Relaxed crystal structures

AuCd (Pmma), relaxed in PBE:
{"group": "Pmma", "cell": {"a": 4.826, "b": 3.248, "c": 4.954}, "sites": [["Au", "2e", 0.25, 0, 0.1977], ["Cd", "2f", 0.25, 0.5, 0.7035]]}

WPt (Pmma), relaxed in PBE:
{"group": "Pmma", "cell": {"a": 4.514, "b": 2.763, "c": 4.985}, "sites": [["Pt", "2e", 0.25, 0, 0.1638], ["W", "2f", 0.25, 0.5, 0.6635]]}

RePt (Pmma), relaxed in PBE:
{"group": "Pmma", "cell": {"a": 4.475, "b": 2.754, "c": 4.894}, "sites": [["Pt", "2e", 0.25, 0, 0.1606], ["Re", "2f", 0.25, 0.5, 0.6526]]}

PtCu (P4/mmm), relaxed in PBE:
{"group": "P4/mmm", "cell": {"a": 2.768, "c": 3.625}, "sites": [["Pt", "1a", 0, 0, 0], ["Cu", "1d", 0.5, 0.5, 0.5]]}

CrIr (Pmma), relaxed in PBE:
{"group": "Pmma", "cell": {"a": 4.216, "b": 2.688, "c": 4.617}, "sites": [["Ir", "2e", 0.25, 0, 0.183], ["Cr", "2f", 0.25, 0.5, 0.6625]]}
